Relaxed crystal structures

CoPO2Cl3 (P21/c), relaxed in r2SCAN+U+rVV10:
{"group": "P2_1/c", "cell": {"a": 8.37, "b": 8.219, "c": 8.217, "beta": 97.36}, "sites": [["Co", "4e", 0.932, 0.1734, 0.0729], ["P", "4e", 0.2024, 0.337, 0.3113], ["O", "4e", 0.1341, 0.431, 0.4469], ["O", "4e", 0.0978, 0.3366, 0.1504], ["Cl", "4e", 0.1928, 0.7311, 0.181], ["Cl", "4e", 0.2496, 0.1038, 0.3688], ["Cl", "4e", 0.4236, 0.4203, 0.2947]]}

CoHPO3·H2O (Pc), relaxed in r2SCAN+U+rVV10:
{"group": "Pn", "cell": {"a": 5.654, "b": 7.268, "c": 4.727, "beta": 88.69}, "sites": [["Co", "2a", 0, 0.9748, 0], ["P", "2a", 0.0023, 0.2301, 0.44], ["H", "2a", -0.0018, 0.418, 0.3762], ["H", "2a", 0.1553, 0.7537, 0.3899], ["H", "2a", 0.8828, 0.7667, 0.4482], ["O", "2a", -0.0028, 0.2089, 0.7581], ["O", "2a", 0.2233, 0.1447, 0.2919], ["O", "2a", 0.7881, 0.1387, 0.2974], ["O", "2a", 0.0031, 0.7568, 0.2979]]}

Co4(HPO2Cl)(H2PO2)3Cl4·4H2O (P1), relaxed in r2SCAN+U+rVV10:
{"group": "P1", "cell": {"a": 7.466, "b": 9.366, "c": 7.291, "alpha": 95.98, "beta": 80.53, "gamma": 90.16}, "sites": [["Co", "1a", 0.1164, 0.145, 0], ["Co", "1a", 0.6125, 0.3504, 0.0074], ["Co", "1a", 0.889, 0.8511, -0.0149], ["Co", "1a", 0.389, 0.6513, -0.0084], ["P", "1a", 0.2156, 0.4261, 0.2742], ["P", "1a", 0.7338, 0.1275, 0.2754], ["P", "1a", 0.7697, 0.5824, 0.715], ["P", "1a", 0.2757, 0.868, 0.7091], ["O", "1a", 0.3866, 0.4775, 0.1587], ["O", "1a", 0.895, 0.0455, 0.1534], ["O", "1a", 0.6099, 0.523, 0.8423], ["O", "1a", 0.114, 0.9488, 0.8312], ["O", "1a", 0.0854, 0.3418, 0.1694], ["O", "1a", 0.5933, 0.1814, 0.1702], ["O", "1a", 0.9139, 0.6576, 0.8129], ["O", "1a", 0.4173, 0.8115, 0.8121], ["O", "1a", 0.2661, 0.0562, 0.1717], ["O", "1a", 0.7569, 0.4692, 0.1885], ["O", "1a", 0.7406, 0.9375, 0.8085], ["O", "1a", 0.2332, 0.5357, 0.8271], ["H", "1a", 0.3946, 0.0813, 0.1636], ["H", "1a", 0.8865, 0.4447, 0.1668], ["H", "1a", 0.6111, 0.9144, 0.8213], ["H", "1a", 0.105, 0.5616, 0.8322], ["H", "1a", 0.2507, 0.9538, 0.1786], ["H", "1a", 0.741, 0.5725, 0.1884], ["H", "1a", 0.7555, 0.0406, 0.8056], ["H", "1a", 0.248, 0.4321, 0.8135], ["H", "1a", 0.8036, 0.2415, 0.3816], ["H", "1a", 0.6999, 0.6756, 0.6045], ["H", "1a", 0.207, 0.7545, 0.601], ["H", "1a", 0.1242, 0.5437, 0.3823], ["H", "1a", 0.6496, 0.0384, 0.4064], ["H", "1a", 0.8528, 0.4686, 0.5896], ["H", "1a", 0.3608, 0.9585, 0.5804], ["Cl", "1a", 0.0977, 0.7529, 0.1743], ["Cl", "1a", 0.5988, 0.7799, 0.1764], ["Cl", "1a", 0.9009, 0.2508, 0.8213], ["Cl", "1a", 0.4085, 0.2158, 0.8257], ["Cl", "1a", 0.286, 0.3143, 0.4702]]}

Co8(HPO2Cl)(H2PO2)7Cl8·8H2O (P1), relaxed in r2SCAN+U+rVV10:
{"group": "P1", "cell": {"a": 14.973, "b": 9.334, "c": 6.907, "alpha": 95.4, "beta": 80.17, "gamma": 90.09}, "sites": [["Co", "1a", 0.0582, 0.145, 0], ["Co", "1a", 0.5594, 0.1457, 0.0048], ["Co", "1a", 0.3096, 0.3507, 0.0081], ["Co", "1a", 0.806, 0.3495, 0.0063], ["Co", "1a", 0.4465, 0.8493, 0.9887], ["Co", "1a", 0.9439, 0.8523, 0.9867], ["Co", "1a", 0.1968, 0.654, 0.9904], ["Co", "1a", 0.6939, 0.6458, 0.9911], ["P", "1a", 0.1084, 0.4252, 0.2788], ["P", "1a", 0.6146, 0.4096, 0.2968], ["P", "1a", 0.3682, 0.1245, 0.2928], ["P", "1a", 0.8659, 0.1293, 0.2952], ["P", "1a", 0.3872, 0.5862, 0.7005], ["P", "1a", 0.8866, 0.5853, 0.7006], ["P", "1a", 0.1392, 0.8718, 0.6956], ["P", "1a", 0.639, 0.8679, 0.6981], ["O", "1a", 0.195, 0.4782, 0.1615], ["O", "1a", 0.6947, 0.4727, 0.1652], ["O", "1a", 0.4494, 0.0426, 0.1659], ["O", "1a", 0.9452, 0.0485, 0.1603], ["O", "1a", 0.3068, 0.5248, 0.8331], ["O", "1a", 0.8061, 0.524, 0.8325], ["O", "1a", 0.0572, 0.9507, 0.8236], ["O", "1a", 0.559, 0.949, 0.8297], ["O", "1a", 0.0435, 0.3457, 0.1641], ["O", "1a", 0.5433, 0.3377, 0.19], ["O", "1a", 0.2995, 0.1791, 0.1789], ["O", "1a", 0.7927, 0.1852, 0.1929], ["O", "1a", 0.4592, 0.6574, 0.8062], ["O", "1a", 0.9578, 0.6591, 0.8064], ["O", "1a", 0.2102, 0.8177, 0.8053], ["O", "1a", 0.7097, 0.81, 0.8055], ["O", "1a", 0.1323, 0.0526, 0.1814], ["O", "1a", 0.6328, 0.0576, 0.1929], ["O", "1a", 0.3821, 0.4674, 0.1957], ["O", "1a", 0.879, 0.4691, 0.194], ["O", "1a", 0.3736, 0.9393, 0.8015], ["O", "1a", 0.8699, 0.9375, 0.7994], ["O", "1a", 0.1184, 0.5421, 0.8168], ["O", "1a", 0.6203, 0.5295, 0.8025], ["H", "1a", 0.1967, 0.0761, 0.1684], ["H", "1a", 0.6973, 0.0812, 0.182], ["H", "1a", 0.4465, 0.4403, 0.1797], ["H", "1a", 0.944, 0.4463, 0.1668], ["H", "1a", 0.3087, 0.9185, 0.815], ["H", "1a", 0.8055, 0.9123, 0.8134], ["H", "1a", 0.0541, 0.5679, 0.8254], ["H", "1a", 0.5557, 0.555, 0.8185], ["H", "1a", 0.1244, 0.9492, 0.1836], ["H", "1a", 0.625, 0.9545, 0.1968], ["H", "1a", 0.3761, 0.571, 0.1939], ["H", "1a", 0.8697, 0.5723, 0.192], ["H", "1a", 0.382, 0.0426, 0.7998], ["H", "1a", 0.8765, 0.0412, 0.7972], ["H", "1a", 0.1254, 0.4384, 0.8037], ["H", "1a", 0.6271, 0.4258, 0.8032], ["H", "1a", 0.4021, 0.238, 0.4056], ["H", "1a", 0.9021, 0.2431, 0.4032], ["H", "1a", 0.3532, 0.6834, 0.5869], ["H", "1a", 0.8531, 0.6802, 0.5833], ["H", "1a", 0.1064, 0.7568, 0.5834], ["H", "1a", 0.604, 0.7555, 0.5855], ["H", "1a", 0.0634, 0.541, 0.3974], ["H", "1a", 0.5731, 0.5211, 0.4321], ["H", "1a", 0.3253, 0.0341, 0.4304], ["H", "1a", 0.8264, 0.038, 0.435], ["H", "1a", 0.428, 0.4739, 0.5657], ["H", "1a", 0.9288, 0.472, 0.5693], ["H", "1a", 0.1804, 0.9637, 0.5584], ["H", "1a", 0.6813, 0.9597, 0.5618], ["H", "1a", 0.6492, 0.3128, 0.4101], ["Cl", "1a", 0.0479, 0.7527, 0.1848], ["Cl", "1a", 0.5495, 0.743, 0.1872], ["Cl", "1a", 0.3, 0.7788, 0.1885], ["Cl", "1a", 0.7987, 0.779, 0.1879], ["Cl", "1a", 0.4561, 0.2535, 0.8087], ["Cl", "1a", 0.9481, 0.2489, 0.8114], ["Cl", "1a", 0.2095, 0.2103, 0.8254], ["Cl", "1a", 0.7034, 0.2189, 0.8068], ["Cl", "1a", 0.1416, 0.3038, 0.4766]]}

Co(PO2Cl2)Cl·H2O (P21/c), relaxed in r2SCAN+U+rVV10:
{"group": "P2_1/c", "cell": {"a": 8.104, "b": 10.317, "c": 7.236, "beta": 101.29}, "sites": [["Co", "4e", -0.0219, 0.1484, 0.0995], ["P", "4e", 0.2452, 0.3828, 0.3187], ["O", "4e", 0.1554, 0.4517, 0.4548], ["O", "4e", 0.1408, 0.3112, 0.1569], ["O", "4e", 0.0854, 0.0548, 0.3332], ["H", "4e", 0.1149, 0.0948, 0.458], ["H", "4e", 0.1415, 0.9718, 0.3273], ["Cl", "4e", 0.1792, 0.7801, 0.1945], ["Cl", "4e", 0.4225, 0.2647, 0.4579], ["Cl", "4e", 0.3871, 0.5109, 0.2116]]}

Co4(HPO2Cl)(H2PO2)3Cl4·4H2O (P1), relaxed in r2SCAN+U+rVV10:
{"group": "P1", "cell": {"a": 7.378, "b": 9.511, "c": 7.052, "alpha": 90.48, "beta": 100.7, "gamma": 90.26}, "sites": [["Co", "1a", 0.1164, 0.145, 0], ["Co", "1a", 0.6184, 0.3555, 0.013], ["Co", "1a", 0.8835, 0.8602, 0.0012], ["Co", "1a", 0.3877, 0.6521, 0.0189], ["P", "1a", 0.3244, 0.3815, 0.2924], ["P", "1a", 0.8311, 0.118, 0.2989], ["P", "1a", 0.6727, 0.6128, 0.725], ["P", "1a", 0.1753, 0.8852, 0.7118], ["O", "1a", 0.4479, 0.4651, 0.1847], ["O", "1a", 0.9435, 0.0436, 0.1667], ["O", "1a", 0.5602, 0.5418, 0.8596], ["O", "1a", 0.0548, 0.9642, 0.8319], ["O", "1a", 0.149, 0.322, 0.1747], ["O", "1a", 0.6529, 0.1845, 0.1977], ["O", "1a", 0.8516, 0.682, 0.8259], ["O", "1a", 0.3497, 0.8193, 0.8231], ["O", "1a", 0.3286, 0.0526, 0.1907], ["O", "1a", 0.8312, 0.458, 0.1932], ["O", "1a", 0.6679, 0.9548, 0.8206], ["O", "1a", 0.1652, 0.546, 0.8686], ["H", "1a", 0.4552, 0.0783, 0.1806], ["H", "1a", 0.9563, 0.4315, 0.1801], ["H", "1a", 0.5428, 0.9245, 0.8315], ["H", "1a", 0.0392, 0.5823, 0.8612], ["H", "1a", 0.3167, 0.9508, 0.2002], ["H", "1a", 0.8224, 0.5598, 0.2006], ["H", "1a", 0.6732, 0.0568, 0.8156], ["H", "1a", 0.163, 0.4445, 0.8559], ["H", "1a", 0.4289, 0.2779, 0.4004], ["H", "1a", 0.9457, 0.2193, 0.4076], ["H", "1a", 0.5612, 0.7124, 0.6148], ["H", "1a", 0.0638, 0.7827, 0.6024], ["H", "1a", 0.7888, 1.0207, 0.4334], ["H", "1a", 0.7149, 0.5122, 0.593], ["H", "1a", 0.2253, -0.0209, 0.5771], ["Cl", "1a", 0.1627, 0.7591, 0.1949], ["Cl", "1a", 0.6644, 0.7698, 0.2033], ["Cl", "1a", 0.8374, 0.2645, 0.8139], ["Cl", "1a", 0.3485, 0.2327, 0.8218], ["Cl", "1a", 0.2486, 0.5025, 0.4961]]}

Co4(H2PO3)(H3PO2)(H2PO2)2Cl5·3H2O (P1), relaxed in r2SCAN+U+rVV10:
{"group": "P1", "cell": {"a": 7.434, "b": 9.592, "c": 6.719, "alpha": 88.51, "beta": 104.79, "gamma": 90.65}, "sites": [["Co", "1a", 0.1164, 0.145, 0], ["Co", "1a", 0.6149, 0.3456, 0.0025], ["Co", "1a", 0.8831, 0.8619, 0.0024], ["Co", "1a", 0.3808, 0.6414, 0.0022], ["P", "1a", 0.3454, 0.3732, 0.3], ["P", "1a", 0.8439, 0.1066, 0.3124], ["P", "1a", 0.6352, 0.6132, 0.68], ["P", "1a", 0.1639, 0.8923, 0.697], ["O", "1a", 0.452, 0.452, 0.1656], ["O", "1a", 0.9532, 0.0365, 0.1774], ["O", "1a", 0.555, 0.5414, 0.8407], ["O", "1a", 0.0506, 0.964, 0.8261], ["O", "1a", 0.159, 0.3118, 0.1925], ["O", "1a", 0.6605, 0.172, 0.1991], ["O", "1a", 0.8201, 0.6962, 0.7807], ["O", "1a", 0.3428, 0.821, 0.815], ["O", "1a", 0.3383, 0.0412, 0.2031], ["O", "1a", 0.8425, 0.4447, 0.1913], ["O", "1a", 0.6587, 0.9546, 0.8056], ["O", "1a", 0.3239, 0.4847, 0.4583], ["H", "1a", 0.4623, 0.0692, 0.1901], ["H", "1a", 0.9662, 0.4166, 0.1803], ["H", "1a", 0.5357, 0.9248, 0.8202], ["H", "1a", 0.937, 0.6358, 0.7853], ["H", "1a", 0.3273, 0.9402, 0.1995], ["H", "1a", 0.838, 0.5454, 0.1987], ["H", "1a", 0.6644, 0.0563, 0.7972], ["H", "1a", 0.2459, 0.466, 0.5546], ["H", "1a", 0.4612, 0.2689, 0.4093], ["H", "1a", 0.9628, 0.2051, 0.4305], ["H", "1a", 0.5164, 0.7139, 0.5658], ["H", "1a", 0.0456, 0.7961, 0.5732], ["H", "1a", 0.8072, 0.0061, 0.4528], ["H", "1a", 0.6892, 0.5203, 0.5494], ["H", "1a", 0.2099, 0.991, 0.5601], ["Cl", "1a", 0.1625, 0.7386, 0.1902], ["Cl", "1a", 0.6757, 0.756, 0.2037], ["Cl", "1a", 0.8146, 0.2544, 0.7952], ["Cl", "1a", 0.339, 0.2203, 0.8024], ["Cl", "1a", 0.1209, 0.5257, 0.778]]}

Co4(HPO2Cl)(H2PO2)3Cl4·4H2O (P1), relaxed in r2SCAN+U+rVV10:
{"group": "P1", "cell": {"a": 7.505, "b": 9.32, "c": 7.133, "alpha": 85.11, "beta": 102.75, "gamma": 90.8}, "sites": [["Co", "1a", 0.1164, 0.145, 0], ["Co", "1a", 0.6086, 0.3517, -0.0193], ["Co", "1a", 0.8847, 0.8505, 0.9638], ["Co", "1a", 0.3798, 0.6515, 0.9564], ["P", "1a", 0.3302, 0.3874, 0.2735], ["P", "1a", 0.818, 0.085, 0.254], ["P", "1a", 0.6641, 0.6247, 0.6773], ["P", "1a", 0.1707, 0.9171, 0.6842], ["O", "1a", 0.4358, 0.4592, 0.1329], ["O", "1a", 0.9498, 0.0175, 0.1497], ["O", "1a", 0.5503, 0.5454, 0.8072], ["O", "1a", 0.0544, 0.975, 0.8124], ["O", "1a", 0.1572, 0.3102, 0.191], ["O", "1a", 0.6446, 0.148, 0.1238], ["O", "1a", 0.844, 0.6869, 0.7796], ["O", "1a", 0.35, 0.8446, 0.7879], ["O", "1a", 0.329, 0.0261, 0.1703], ["O", "1a", 0.8187, 0.4377, 0.1783], ["O", "1a", 0.6745, 0.9682, 0.7805], ["O", "1a", 0.1644, 0.5648, 0.7698], ["H", "1a", 0.4497, 0.0538, 0.1474], ["H", "1a", 0.9434, 0.4167, 0.169], ["H", "1a", 0.5503, 0.9419, 0.7937], ["H", "1a", 0.0411, 0.59, 0.7821], ["H", "1a", 0.3132, 0.9226, 0.1651], ["H", "1a", 0.8056, 0.5412, 0.1833], ["H", "1a", 0.6909, 0.0711, 0.7921], ["H", "1a", 0.1737, 0.4604, 0.7707], ["H", "1a", 0.9151, 0.19, 0.3648], ["H", "1a", 0.5526, 0.7342, 0.565], ["H", "1a", 0.0625, 0.8205, 0.5675], ["H", "1a", 0.2945, 0.4859, 0.3978], ["H", "1a", 0.7712, 0.9806, 0.3887], ["H", "1a", 0.7002, 0.5302, 0.5471], ["H", "1a", 0.21, 0.0303, 0.5568], ["Cl", "1a", 0.1597, 0.7194, 0.1514], ["Cl", "1a", 0.6636, 0.7508, 0.1544], ["Cl", "1a", 0.8499, 0.2831, 0.8136], ["Cl", "1a", 0.3165, 0.2533, 0.8085], ["Cl", "1a", 0.5096, 0.2543, 0.454]]}
